Relaxed structures from a DFT study of La on In's site in InAl7N8 (Cm)

They can include metastable forms and reference structures, such as a clean host or a free molecule. Learned potentials proposed many of the starting structures, and made any amorphous part.

A periodic cell (Al28In3LaN32), relaxed in r2SCAN:
64
Lattice="-5.0701 6.3149 5.4776 5.0701 6.3149 -5.4776 -5.1002 6.3149 -5.4806" pbc="T T T"
Al -0.048 10.998 -8.181
N -0.751 9.44 -7.42
Al -2.634 9.457 -7.294
Al -2.512 12.63 -7.3
N -0.592 12.63 -7.313
Al -2.634 15.803 -7.294
N -2.759 6.315 -5.473
In 0.014 9.464 -5.5
N 2.107 9.489 -5.476
In -5.079 12.63 -5.495
N -2.973 12.63 -5.469
Al -0.044 12.63 -5.46
Al -0.06 6.315 -5.431
N 1.949 6.315 -5.449
Al -5.139 9.503 -5.419
N -3.179 9.454 -5.443
Al -5.139 15.757 -5.419
N -3.179 15.806 -5.443
Al -2.477 7.901 -4.51
Al 2.507 7.925 -4.495
N -5.767 10.973 -4.467
Al -2.55 11.045 -4.531
N -0.675 11.145 -4.517
Al -2.55 14.214 -4.531
N -5.767 14.287 -4.467
N -0.61 7.806 -4.433
N -5.817 8.111 -4.399
N -5.817 17.149 -4.399
Al -0.043 11.068 -2.78
N -3.191 4.72 -2.721
Al -0.008 4.747 -2.693
N 1.892 4.749 -2.68
Al -5.119 7.946 -2.703
N -3.191 7.909 -2.721
Al -0.008 7.882 -2.693
N 1.892 7.88 -2.68
Al -5.1 11.031 -2.736
N -3.201 11.01 -2.73
Al -5.1 14.229 -2.736
N -3.201 14.25 -2.73
N -0.811 12.63 -2.127
N -0.73 6.315 -1.96
N -5.821 9.505 -1.943
Al -2.653 12.63 -1.871
N -0.582 3.14 -1.805
Al -2.504 3.158 -1.827
Al -2.619 6.315 -1.826
Al -2.504 9.472 -1.827
N -0.582 9.489 -1.806
Al -7.513 12.63 -1.841
N -5.607 12.63 -1.838
N -3.167 6.315 0.024
In -5.056 9.48 -0.022
N -2.963 9.456 0.001
Al -2.542 4.747 0.954
N -5.745 7.799 0.96
Al -2.542 7.883 0.954
Al -7.547 11.043 0.968
Al -2.563 11.02 0.982
N -5.68 11.139 1.045
Al -5.113 7.877 2.698
N -3.187 4.77 2.771
N -3.187 7.86 2.771
La -5.04 6.315 5.442

A periodic cell (Al28In3LaN32, charge +2), relaxed in r2SCAN:
64
Lattice="-5.0701 6.3149 5.4776 5.0701 6.3149 -5.4776 -5.1002 6.3149 -5.4806" pbc="T T T"
Al -0.018 11.029 -8.158
N -0.748 9.466 -7.431
Al -2.625 9.471 -7.284
Al -2.511 12.63 -7.289
N -0.593 12.63 -7.297
Al -2.625 15.789 -7.284
N 1.989 6.315 -5.468
In 0.015 9.435 -5.511
In -5.079 12.629 -5.472
N -2.974 12.63 -5.459
Al -0.029 12.63 -5.462
N -2.91 6.315 -5.407
Al -0.023 6.315 -5.41
Al -5.102 9.498 -5.427
N -3.17 9.456 -5.438
N 2.122 9.467 -5.446
Al -5.102 15.761 -5.427
N -3.17 15.804 -5.438
Al -2.523 7.917 -4.468
Al 2.521 7.905 -4.477
N -5.766 10.942 -4.465
Al -2.561 11.043 -4.534
N -0.676 11.141 -4.525
Al -2.561 14.217 -4.534
N -5.766 14.317 -4.465
N -0.647 7.787 -4.437
N -5.741 8.013 -4.418
N -5.74 17.247 -4.419
Al 0 10.983 -2.834
N -3.179 4.712 -2.68
Al -0.013 4.756 -2.691
N 1.894 4.753 -2.685
Al -5.088 7.915 -2.681
N -3.179 7.918 -2.68
Al -0.013 7.874 -2.691
N 1.894 7.877 -2.685
Al -5.116 11.012 -2.73
N -3.215 11.007 -2.728
Al -5.116 14.247 -2.73
N -3.215 14.253 -2.728
N -0.845 12.629 -2.308
N -5.819 9.478 -1.954
N -0.72 6.315 -1.941
Al -2.752 12.63 -1.907
N -0.577 3.126 -1.799
Al -2.503 3.152 -1.808
Al -2.606 6.315 -1.804
Al -2.503 9.478 -1.808
N -0.577 9.503 -1.799
Al -7.524 12.63 -1.838
N -5.626 12.63 -1.796
La -0.057 12.631 -0.262
N -3.158 6.315 0.043
In -5.056 9.509 -0.033
N -2.948 9.477 0.031
Al -2.536 4.744 0.958
N -5.746 7.803 0.953
Al -2.536 7.885 0.958
Al -7.593 11.027 1.01
Al -2.548 11.039 1
N -5.717 11.158 1.041
Al -5.07 7.962 2.644
N -3.183 4.771 2.791
N -3.183 7.859 2.791

A periodic cell (Al28In3LaN32, charge +1, atomic moments summing to 0.8 μB), relaxed in r2SCAN:
64
Lattice="-5.0701 6.3149 5.4776 5.0701 6.3149 -5.4776 -5.1002 6.3149 -5.4806" pbc="T T T"
Al -0.036 11.024 -8.185
N -0.748 9.463 -7.425
Al -2.627 9.47 -7.284
Al -2.51 12.63 -7.292
N -0.592 12.63 -7.299
Al -2.627 15.79 -7.284
N 1.961 6.315 -5.458
In 0.015 9.452 -5.505
N 2.113 9.479 -5.458
In -5.082 12.629 -5.48
N -2.976 12.63 -5.462
Al -0.036 12.63 -5.464
N -2.824 6.315 -5.443
Al -0.045 6.315 -5.412
Al -5.124 9.496 -5.41
N -3.174 9.455 -5.438
Al -5.124 15.763 -5.41
N -3.174 15.804 -5.438
Al -2.498 7.905 -4.487
Al 2.526 7.914 -4.487
N -5.768 10.96 -4.461
Al -2.562 11.043 -4.533
N -0.68 11.149 -4.512
Al -2.562 14.216 -4.533
N -5.768 14.299 -4.461
N -0.625 7.803 -4.431
N -5.775 8.049 -4.426
N -5.775 17.211 -4.426
Al -0.01 10.993 -2.813
N -3.184 4.717 -2.699
Al -0.007 4.755 -2.69
N 1.896 4.752 -2.684
Al -5.106 7.921 -2.708
N -3.184 7.913 -2.699
Al -0.007 7.874 -2.69
N 1.896 7.878 -2.684
Al -5.111 11.015 -2.731
N -3.211 11.004 -2.726
Al -5.111 14.244 -2.731
N -3.211 14.255 -2.726
N -0.865 12.63 -2.278
N -0.724 6.315 -1.947
N -5.818 9.481 -1.948
Al -2.75 12.63 -1.883
N -0.581 3.137 -1.796
Al -2.507 3.162 -1.813
Al -2.612 6.315 -1.814
Al -2.507 9.468 -1.813
N -0.581 9.493 -1.796
Al -7.501 12.63 -1.833
N -5.606 12.63 -1.817
N -3.164 6.315 0.037
In -5.055 9.493 -0.027
N -2.957 9.465 0.02
Al -2.537 4.747 0.957
N -5.75 7.796 0.965
Al -2.537 7.883 0.957
Al -7.568 11.039 0.991
Al -2.544 11.03 0.991
N -5.695 11.142 1.046
Al -5.08 7.952 2.665
N -3.184 4.773 2.789
N -3.183 7.857 2.789
La -5.06 6.315 5.292

A periodic cell (Al56In7LaN64), relaxed in r2SCAN:
128
Lattice="-10.1702 -6.3149 -0.003 10.1702 -6.3149 0.003 0.0301 -6.3149 10.9582" pbc="T T T"
N -2.97 -9.461 0
N 1.929 -9.482 0.037
N -7.83 -6.315 0.002
Al -5.135 -6.315 0.039
N -3.166 -6.315 0.027
N 2.126 -6.315 0.01
Al 5.08 -6.315 0.041
N 7.055 -6.315 0.027
N -2.971 -3.169 0
N 1.929 -3.148 0.037
Al -0.037 -9.438 0.062
Al -0.038 -3.193 0.062
Al -2.555 -11.019 0.979
Al 2.624 -11.042 0.972
N -0.664 -7.976 1.023
Al -7.546 -7.903 0.969
Al -2.545 -7.884 0.958
Al 2.556 -7.891 0.961
Al 7.615 -7.926 0.983
N -5.684 -7.807 1.037
N 4.436 -7.777 1.018
N 4.436 -4.852 1.018
N -5.684 -4.823 1.037
Al -2.545 -4.745 0.958
N -0.664 -4.654 1.023
Al 2.555 -4.738 0.961
N -0.711 -10.839 1.083
N -0.711 -1.792 1.084
N -3.189 -11.067 2.781
Al -0.013 -11.006 2.781
N 1.911 -11.036 2.76
N -8.259 -7.909 2.758
Al -5.067 -7.88 2.775
N -3.16 -7.875 2.777
Al -0.009 -7.907 2.762
N 1.911 -7.914 2.766
Al 5.073 -7.877 2.767
N 6.981 -7.878 2.784
Al -5.066 -4.75 2.775
N -3.16 -4.755 2.777
Al 5.073 -4.753 2.767
Al -0.009 -4.723 2.762
N 1.911 -4.717 2.766
Al -0.014 -1.624 2.781
N -0.705 -9.456 3.547
N -5.787 -6.315 3.524
N 4.372 -6.315 3.528
N -0.706 -3.174 3.547
Al -2.494 -12.63 3.656
N -0.568 -12.63 3.663
Al 2.493 -12.63 3.655
Al -7.572 -9.472 3.655
N -5.655 -9.472 3.67
Al -2.591 -9.471 3.663
Al 2.598 -9.473 3.657
N 4.515 -9.472 3.673
Al 7.579 -9.473 3.666
Al -2.479 -6.315 3.661
N -0.563 -6.315 3.664
Al 2.486 -6.315 3.656
In -5.058 -12.63 5.475
N -2.947 -12.63 5.488
Al -0.006 -12.629 5.519
N 1.945 -12.63 5.508
In -10.132 -9.459 5.476
N -8.026 -9.472 5.487
Al -5.095 -9.474 5.517
N -3.146 -9.476 5.508
In 0.038 -9.486 5.479
N 2.144 -9.473 5.49
Al 5.076 -9.47 5.52
N 7.024 -9.469 5.511
In -5.061 -6.315 5.48
N -2.952 -6.315 5.489
Al -0.01 -6.315 5.503
N 1.944 -6.315 5.508
Al -2.517 -14.208 6.434
Al 2.564 -14.209 6.439
Al -7.604 -11.053 6.434
Al -2.517 -11.051 6.434
Al 2.565 -11.051 6.439
Al 7.645 -11.048 6.432
Al -2.525 -7.897 6.429
Al 2.566 -7.892 6.438
N -0.639 -14.092 6.499
N -0.64 -11.167 6.499
N -5.727 -10.94 6.493
N 4.438 -10.939 6.494
N -5.733 -8.006 6.491
N 4.443 -8.004 6.496
N -0.647 -7.797 6.45
N -0.648 -4.834 6.451
N -3.147 -14.23 8.24
Al 0.007 -14.19 8.24
N 1.924 -14.192 8.249
N -8.257 -11.082 8.247
Al 0.007 -11.069 8.24
N 1.923 -11.067 8.249
Al -5.055 -11.027 8.225
N -3.147 -11.029 8.24
Al 5.081 -11.025 8.234
N 6.985 -11.016 8.234
Al -5.089 -7.919 8.231
N -3.185 -7.928 8.231
Al -0.012 -7.878 8.18
Al 5.116 -7.917 8.228
Al -0.011 -4.752 8.181
N 1.914 -7.862 8.251
N -0.779 -6.315 8.836
N -0.695 -12.63 9.003
N -5.789 -9.481 8.996
N 4.381 -9.463 8.999
Al -2.476 -15.791 9.133
N -0.551 -15.8 9.148
Al 2.494 -15.796 9.138
Al -7.484 -12.63 9.114
N -5.585 -12.629 9.112
Al -2.588 -12.63 9.139
Al 2.613 -12.63 9.138
N 4.537 -12.629 9.148
Al 7.55 -12.63 9.086
Al -2.477 -9.469 9.133
N -0.551 -9.459 9.149
Al 2.493 -9.464 9.138
In 0.046 -12.63 10.949
In -5.042 -9.462 10.942
In 5.129 -9.483 10.944
La 0.066 -6.316 10.915

A periodic cell (Al56In7LaN64, charge +1, atomic moments summing to 0.8 μB), relaxed in r2SCAN:
128
Lattice="-10.1702 -6.3149 -0.003 10.1702 -6.3149 0.003 0.0301 -6.3149 10.9582" pbc="T T T"
N -2.955 -9.469 0.001
N 1.935 -9.48 0.036
N -7.93 -6.315 0.028
Al -5.109 -6.315 0.047
N -3.154 -6.315 0.026
N 2.135 -6.315 0.007
Al 5.079 -6.315 0.037
N -2.955 -3.161 0.001
N 1.935 -3.15 0.036
Al -0.016 -9.444 0.058
Al -0.015 -3.187 0.059
Al -2.54 -11.027 0.975
Al 2.596 -11.041 0.984
N -0.656 -7.989 1.015
Al -7.573 -7.904 0.981
Al -2.536 -7.887 0.956
Al 2.565 -7.889 0.961
Al 7.63 -7.918 0.978
N -5.706 -7.796 1.027
N 4.447 -7.778 1.013
N 4.447 -4.852 1.013
N -5.706 -4.834 1.027
Al -2.535 -4.743 0.956
Al 2.565 -4.74 0.961
N -0.656 -4.641 1.015
N -0.665 -10.901 1.05
N -0.664 -1.73 1.054
N -3.178 -11.073 2.766
Al 0.001 -11.027 2.772
N 1.917 -11.032 2.774
N -8.253 -7.913 2.771
Al -5.074 -7.878 2.768
N -3.164 -7.878 2.766
Al -0.002 -7.909 2.754
N 1.915 -7.912 2.764
Al 5.08 -7.875 2.763
N 6.992 -7.872 2.77
Al -5.074 -4.751 2.768
N -3.164 -4.753 2.766
Al 5.08 -4.755 2.763
Al -0.002 -4.721 2.754
N 1.916 -4.718 2.764
Al 0.002 -1.602 2.775
N -0.707 -9.466 3.521
N -5.786 -6.315 3.521
N 4.378 -6.315 3.526
N -0.707 -3.164 3.521
Al -2.486 -6.315 3.65
Al -2.487 -12.63 3.655
N -0.564 -12.629 3.67
Al 2.498 -12.63 3.661
Al -7.567 -9.476 3.656
N -5.651 -9.475 3.665
Al -2.595 -9.474 3.651
Al 2.603 -9.469 3.659
N 4.519 -9.469 3.668
Al 7.575 -9.471 3.654
N -0.566 -6.315 3.651
Al 2.493 -6.315 3.652
In -10.136 -9.444 5.448
In -5.054 -12.63 5.473
N -2.944 -12.63 5.485
Al -0.005 -12.629 5.521
N 1.944 -12.63 5.512
N -8.032 -9.478 5.49
Al -5.095 -9.479 5.511
N -3.146 -9.482 5.498
In 0.034 -9.501 5.452
N 2.138 -9.467 5.493
Al 5.075 -9.465 5.514
N 7.025 -9.463 5.5
In -5.069 -6.315 5.476
N -2.956 -6.315 5.481
Al -0.006 -6.315 5.481
N 1.941 -6.315 5.507
Al -2.518 -14.206 6.432
Al 2.563 -14.21 6.437
Al -7.598 -11.056 6.428
Al -2.518 -11.053 6.432
Al 2.563 -11.049 6.437
Al 7.629 -11.042 6.412
Al -2.541 -7.903 6.409
Al 2.572 -7.889 6.431
N -0.656 -7.797 6.432
N -0.656 -4.833 6.432
N -0.638 -14.096 6.501
N -0.639 -11.163 6.502
N -5.726 -10.944 6.497
N 4.435 -10.934 6.486
N -5.735 -8.011 6.483
N 4.444 -8.001 6.5
Al 0.018 -17.31 8.13
Al 0.018 -7.948 8.129
N -3.148 -14.227 8.241
Al 0.014 -14.183 8.239
Al 0.014 -11.075 8.24
Al -5.056 -11.031 8.229
N -3.148 -11.032 8.242
Al 5.069 -11.013 8.224
N 6.977 -11.005 8.218
Al -5.1 -7.931 8.221
N -3.193 -7.939 8.215
Al 5.114 -7.913 8.232
N 1.929 -14.194 8.251
N -8.258 -11.084 8.253
N 1.928 -11.065 8.251
N 1.912 -7.86 8.256
N -0.827 -6.313 8.666
N -0.689 -12.629 9.007
N -5.784 -9.487 9.002
N 4.386 -9.458 9.005
Al -2.481 -15.786 9.128
N -0.55 -15.806 9.145
Al 2.505 -15.79 9.144
Al -7.49 -12.63 9.122
N -5.603 -12.63 9.134
Al -2.58 -12.63 9.137
Al 2.621 -12.63 9.137
N 4.553 -12.63 9.14
Al 7.455 -12.629 9.053
Al -2.481 -9.473 9.129
N -0.55 -9.452 9.146
Al 2.504 -9.47 9.144
La 0.009 -6.318 10.745
In -5.035 -15.79 10.949
In -5.035 -9.47 10.949
In 0.055 -12.631 10.954
N 7.108 -12.63 10.957

A periodic cell (Al28In3LaN32, charge +2), relaxed in HSE06:
64
Lattice="-5.0701 6.3149 5.4776 5.0701 6.3149 -5.4776 -5.1002 6.3149 -5.4806" pbc="T T T"
Al -0.02 11.031 -8.163
N -0.745 9.469 -7.426
Al -2.624 9.473 -7.284
Al -2.514 12.63 -7.288
N -0.595 12.63 -7.298
Al -2.624 15.786 -7.283
N 1.994 6.315 -5.469
In 0.015 9.44 -5.508
In -5.083 12.63 -5.471
N -2.982 12.63 -5.46
Al -0.027 12.63 -5.464
N -2.944 6.315 -5.401
Al -0.024 6.315 -5.405
Al -5.104 9.495 -5.424
N -3.17 9.456 -5.438
N 2.12 9.466 -5.445
Al -5.104 15.765 -5.424
N -3.17 15.804 -5.438
Al -2.523 7.917 -4.467
Al 2.528 7.903 -4.48
N -5.763 10.942 -4.463
Al -2.565 11.045 -4.534
N -0.678 11.147 -4.519
Al -2.565 14.214 -4.534
N -5.763 14.317 -4.463
N -0.647 7.792 -4.44
N -5.727 7.986 -4.435
N -5.727 17.273 -4.436
Al 0.008 10.968 -2.836
N -3.179 4.712 -2.679
Al -0.012 4.76 -2.694
N 1.897 4.753 -2.689
Al -5.09 7.914 -2.685
N -3.179 7.918 -2.679
Al -0.012 7.87 -2.694
N 1.897 7.877 -2.689
Al -5.119 11.012 -2.727
N -3.215 11.008 -2.727
Al -5.119 14.248 -2.727
N -3.215 14.252 -2.727
N -0.84 12.629 -2.312
N -0.717 6.315 -1.937
N -5.815 9.476 -1.948
Al -2.767 12.63 -1.904
N -0.576 3.128 -1.798
Al -2.503 3.151 -1.806
Al -2.604 6.315 -1.803
Al -2.503 9.478 -1.806
N -0.576 9.501 -1.798
Al -7.531 12.63 -1.831
N -5.632 12.63 -1.789
La -0.061 12.63 -0.281
N -3.157 6.315 0.044
In -5.055 9.505 -0.03
N -2.95 9.478 0.033
Al -2.533 4.744 0.958
N -5.748 7.798 0.959
Al -2.533 7.886 0.958
Al -7.593 11.028 1.011
Al -2.541 11.042 0.997
N -5.717 11.152 1.037
Al -5.062 7.976 2.642
N -3.179 4.771 2.793
N -3.179 7.859 2.793

A periodic cell (Al28In3LaN32), relaxed in HSE06:
64
Lattice="-5.0701 6.3149 5.4776 5.0701 6.3149 -5.4776 -5.1002 6.3149 -5.4806" pbc="T T T"
Al -0.05 10.993 -8.175
N -0.751 9.435 -7.413
Al -2.637 9.454 -7.292
Al -2.515 12.63 -7.302
N -0.595 12.63 -7.317
Al -2.637 15.805 -7.292
N -2.754 6.315 -5.471
In 0.014 9.464 -5.497
N 2.102 9.491 -5.477
In -5.079 12.63 -5.494
N -2.979 12.63 -5.471
Al -0.045 12.63 -5.464
Al -0.049 6.315 -5.426
N 1.963 6.315 -5.448
Al -5.141 9.508 -5.42
N -3.18 9.452 -5.441
Al -5.141 15.751 -5.42
N -3.18 15.807 -5.441
Al -2.475 7.903 -4.507
Al 2.506 7.929 -4.495
N -5.767 10.978 -4.467
Al -2.552 11.045 -4.534
N -0.676 11.143 -4.523
Al -2.552 14.214 -4.534
N -5.767 14.281 -4.467
N -0.608 7.807 -4.436
N -5.816 8.115 -4.396
N -5.816 17.144 -4.396
Al -0.044 11.066 -2.786
N -3.192 4.719 -2.72
Al -0.008 4.749 -2.694
N 1.893 4.747 -2.68
N -3.192 7.911 -2.72
Al -0.008 7.881 -2.694
N 1.893 7.883 -2.68
Al -5.121 7.952 -2.698
Al -5.1 11.033 -2.735
N -3.2 11.011 -2.732
Al -5.1 14.226 -2.735
N -3.2 14.249 -2.732
N -0.807 12.63 -2.132
N -0.727 6.315 -1.954
N -5.821 9.509 -1.936
Al -2.652 12.63 -1.873
N -0.582 3.141 -1.807
Al -2.504 3.156 -1.827
Al -2.62 6.315 -1.828
Al -2.504 9.474 -1.827
N -0.582 9.489 -1.807
Al -7.513 12.63 -1.841
N -5.609 12.63 -1.831
N -3.168 6.315 0.02
In -5.056 9.48 -0.02
N -2.968 9.453 0.001
Al -2.543 4.749 0.953
N -5.746 7.801 0.955
Al -2.543 7.881 0.953
Al -7.545 11.042 0.971
Al -2.564 11.016 0.982
N -5.678 11.137 1.042
Al -5.114 7.879 2.692
N -3.186 4.771 2.771
N -3.186 7.859 2.77
La -5.037 6.315 5.44

A periodic cell (Al28In3LaN32, charge +1, net moment 1 μB), relaxed in HSE06:
64
Lattice="-5.0701 6.3149 5.4776 5.0701 6.3149 -5.4776 -5.1002 6.3149 -5.4806" pbc="T T T"
Al -0.034 11.019 -8.178
N -0.744 9.461 -7.415
Al -2.624 9.471 -7.279
Al -2.51 12.63 -7.289
N -0.592 12.63 -7.297
Al -2.624 15.788 -7.279
N -2.838 6.315 -5.451
N 1.976 6.315 -5.455
In 0.014 9.455 -5.499
N 2.108 9.483 -5.459
In -5.078 12.63 -5.478
N -2.977 12.63 -5.458
Al -0.034 12.629 -5.459
Al -0.045 6.315 -5.409
Al -5.123 9.5 -5.407
N -3.172 9.458 -5.434
Al -5.123 15.759 -5.407
N -3.172 15.801 -5.434
Al -2.497 7.899 -4.493
Al 2.525 7.924 -4.483
N -5.763 10.965 -4.461
Al -2.559 11.044 -4.528
N -0.675 11.148 -4.503
Al -2.559 14.215 -4.528
N -5.763 14.294 -4.461
N -0.621 7.806 -4.432
N -5.774 8.052 -4.422
N -5.773 17.208 -4.422
Al 0.007 10.979 -2.81
N -3.181 4.718 -2.7
Al -0.007 4.759 -2.689
N 1.898 4.751 -2.681
Al -5.104 7.925 -2.701
N -3.181 7.912 -2.7
Al -0.007 7.871 -2.689
N 1.898 7.879 -2.681
Al -5.113 11.016 -2.729
N -3.211 11.005 -2.724
Al -5.113 14.243 -2.729
N -3.211 14.255 -2.724
N -0.852 12.629 -2.284
N -0.721 6.315 -1.938
N -5.814 9.483 -1.938
Al -2.771 12.63 -1.878
N -0.578 3.138 -1.793
Al -2.506 3.162 -1.813
Al -2.611 6.315 -1.813
Al -2.506 9.468 -1.813
N -0.578 9.492 -1.793
Al -7.506 12.63 -1.821
N -5.603 12.629 -1.814
La -0.015 12.63 -0.175
N -3.163 6.315 0.037
In -5.056 9.489 -0.021
N -2.962 9.461 0.019
Al -2.533 4.748 0.957
N -5.745 7.796 0.975
Al -2.533 7.882 0.957
Al -7.567 11.046 0.985
Al -2.545 11.021 0.994
N -5.691 11.139 1.045
Al -5.064 7.965 2.668
N -3.174 4.768 2.788
N -3.174 7.862 2.788

A periodic cell (Al28In3LaN32, charge +2), relaxed in DD-RSH-CAM:
64
Lattice="-5.0701 6.3149 5.4776 5.0701 6.3149 -5.4776 -5.1002 6.3149 -5.4806" pbc="T T T"
Al -0.021 11.033 -8.168
N -0.743 9.473 -7.427
Al -2.62 9.477 -7.283
Al -2.514 12.63 -7.288
N -0.595 12.63 -7.293
Al -2.62 15.783 -7.283
N 1.989 6.315 -5.47
In 0.01 9.443 -5.506
In -5.087 12.63 -5.472
N -2.983 12.63 -5.461
Al -0.025 12.63 -5.461
N -2.943 6.315 -5.404
Al -0.033 6.315 -5.404
Al -5.103 9.495 -5.42
N -3.166 9.46 -5.437
N 2.117 9.468 -5.444
Al -5.103 15.764 -5.419
N -3.166 15.8 -5.437
Al -2.524 7.913 -4.468
Al 2.529 7.905 -4.482
N -5.761 10.942 -4.462
Al -2.567 11.05 -4.532
N -0.68 11.155 -4.506
Al -2.567 14.21 -4.532
N -5.761 14.318 -4.461
N -0.649 7.793 -4.44
N -5.729 7.989 -4.438
N -5.728 17.271 -4.438
Al 0.016 10.957 -2.834
N -3.178 4.71 -2.68
Al -0.012 4.763 -2.697
N 1.897 4.753 -2.691
Al -5.091 7.911 -2.69
N -3.178 7.919 -2.68
Al -0.012 7.866 -2.697
N 1.897 7.877 -2.69
Al -5.121 11.007 -2.727
N -3.216 11.01 -2.725
N -3.216 14.249 -2.725
Al -5.121 14.252 -2.727
N -0.838 12.629 -2.327
N -0.717 6.315 -1.94
N -5.813 9.472 -1.949
Al -2.778 12.63 -1.902
N -0.577 3.131 -1.797
Al -2.504 3.152 -1.804
Al -2.603 6.315 -1.807
Al -2.504 9.478 -1.804
N -0.577 9.498 -1.797
Al -7.527 12.63 -1.835
N -5.631 12.63 -1.793
La -0.058 12.631 -0.278
N -3.154 6.315 0.043
In -5.06 9.501 -0.028
N -2.953 9.477 0.033
Al -2.528 4.742 0.956
N -5.75 7.789 0.971
Al -2.528 7.888 0.956
Al -7.594 11.031 1.01
Al -2.54 11.04 0.996
N -5.719 11.151 1.038
Al -5.054 7.988 2.644
N -3.177 4.768 2.792
N -3.177 7.862 2.792

A periodic cell (Al28In3LaN32), relaxed in DD-RSH-CAM:
64
Lattice="-5.0701 6.3149 5.4776 5.0701 6.3149 -5.4776 -5.1002 6.3149 -5.4806" pbc="T T T"
Al -0.051 10.991 -8.176
N -0.749 9.434 -7.415
Al -2.635 9.454 -7.293
Al -2.516 12.63 -7.301
N -0.597 12.63 -7.317
Al -2.635 15.805 -7.293
N -2.755 6.315 -5.471
In 0.011 9.465 -5.496
N 2.102 9.492 -5.477
In -5.083 12.63 -5.493
N -2.979 12.63 -5.471
Al -0.046 12.63 -5.462
Al -0.05 6.315 -5.425
N 1.965 6.315 -5.448
Al -5.142 9.51 -5.418
N -3.178 9.453 -5.441
Al -5.142 15.75 -5.418
N -3.178 15.806 -5.441
Al -2.474 7.901 -4.507
Al 2.507 7.932 -4.495
N -5.767 10.976 -4.465
Al -2.55 11.048 -4.534
N -0.676 11.146 -4.522
Al -2.55 14.212 -4.534
N -5.767 14.283 -4.465
N -0.61 7.805 -4.436
N -5.816 8.118 -4.395
N -5.816 17.141 -4.395
Al -0.044 11.067 -2.787
N -3.192 4.719 -2.719
Al -0.008 4.75 -2.697
N 1.893 4.746 -2.68
N -3.192 7.911 -2.72
Al -0.008 7.88 -2.697
N 1.893 7.885 -2.681
Al -5.122 7.954 -2.698
Al -5.101 11.033 -2.735
N -3.201 11.012 -2.732
Al -5.101 14.226 -2.735
N -3.201 14.247 -2.732
N -0.804 12.63 -2.131
N -0.726 6.315 -1.956
N -5.82 9.51 -1.937
Al -2.649 12.63 -1.874
N -0.583 3.142 -1.808
Al -2.505 3.155 -1.826
Al -2.618 6.315 -1.83
Al -2.505 9.474 -1.826
N -0.583 9.488 -1.808
Al -7.513 12.63 -1.841
N -5.611 12.63 -1.831
N -3.167 6.315 0.02
In -5.059 9.48 -0.018
N -2.969 9.453 0.001
Al -2.541 4.747 0.952
N -5.746 7.799 0.956
Al -2.541 7.882 0.952
Al -7.544 11.044 0.971
Al -2.563 11.013 0.983
N -5.68 11.14 1.042
Al -5.114 7.878 2.691
N -3.186 4.77 2.77
N -3.185 7.86 2.77
La -5.038 6.315 5.443

A periodic cell (Al28In3LaN32, charge +1, net moment 1 μB), relaxed in DD-RSH-CAM:
64
Lattice="-5.0701 6.3149 5.4776 5.0701 6.3149 -5.4776 -5.1002 6.3149 -5.4806" pbc="T T T"
Al -0.036 11.016 -8.177
N -0.743 9.46 -7.416
Al -2.622 9.472 -7.28
Al -2.51 12.63 -7.289
N -0.592 12.63 -7.296
Al -2.622 15.787 -7.28
N -2.833 6.315 -5.454
N 1.975 6.315 -5.453
In 0.01 9.459 -5.497
N 2.106 9.484 -5.461
In -5.08 12.63 -5.479
N -2.976 12.63 -5.459
Al -0.035 12.629 -5.456
Al -0.05 6.315 -5.408
Al -5.123 9.502 -5.406
N -3.169 9.46 -5.434
Al -5.123 15.757 -5.406
N -3.169 15.799 -5.434
Al -2.492 7.898 -4.495
Al 2.524 7.929 -4.484
N -5.763 10.965 -4.461
Al -2.556 11.047 -4.527
N -0.675 11.152 -4.496
Al -2.556 14.213 -4.527
N -5.763 14.294 -4.461
N -0.62 7.804 -4.432
N -5.777 8.06 -4.419
N -5.777 17.199 -4.419
Al 0.009 10.975 -2.808
N -3.182 4.719 -2.703
N 1.898 4.75 -2.682
Al -0.006 4.762 -2.692
Al -5.106 7.929 -2.699
N -3.182 7.911 -2.703
Al -0.006 7.868 -2.692
N 1.898 7.88 -2.682
Al -5.115 11.016 -2.731
N -3.212 11.007 -2.724
Al -5.115 14.244 -2.731
N -3.212 14.252 -2.724
N -0.853 12.629 -2.282
N -0.72 6.315 -1.941
N -5.813 9.485 -1.939
Al -2.779 12.63 -1.875
N -0.58 3.14 -1.794
Al -2.507 3.162 -1.814
Al -2.609 6.315 -1.816
Al -2.507 9.467 -1.814
N -0.58 9.49 -1.794
Al -7.505 12.63 -1.822
N -5.605 12.63 -1.816
La -0.016 12.63 -0.162
N -3.161 6.315 0.036
In -5.059 9.486 -0.019
N -2.964 9.46 0.017
Al -2.531 4.746 0.955
N -5.745 7.792 0.982
Al -2.531 7.883 0.955
Al -7.562 11.047 0.983
Al -2.546 11.016 0.994
N -5.69 11.14 1.046
Al -5.061 7.969 2.669
N -3.173 4.766 2.787
N -3.173 7.864 2.786
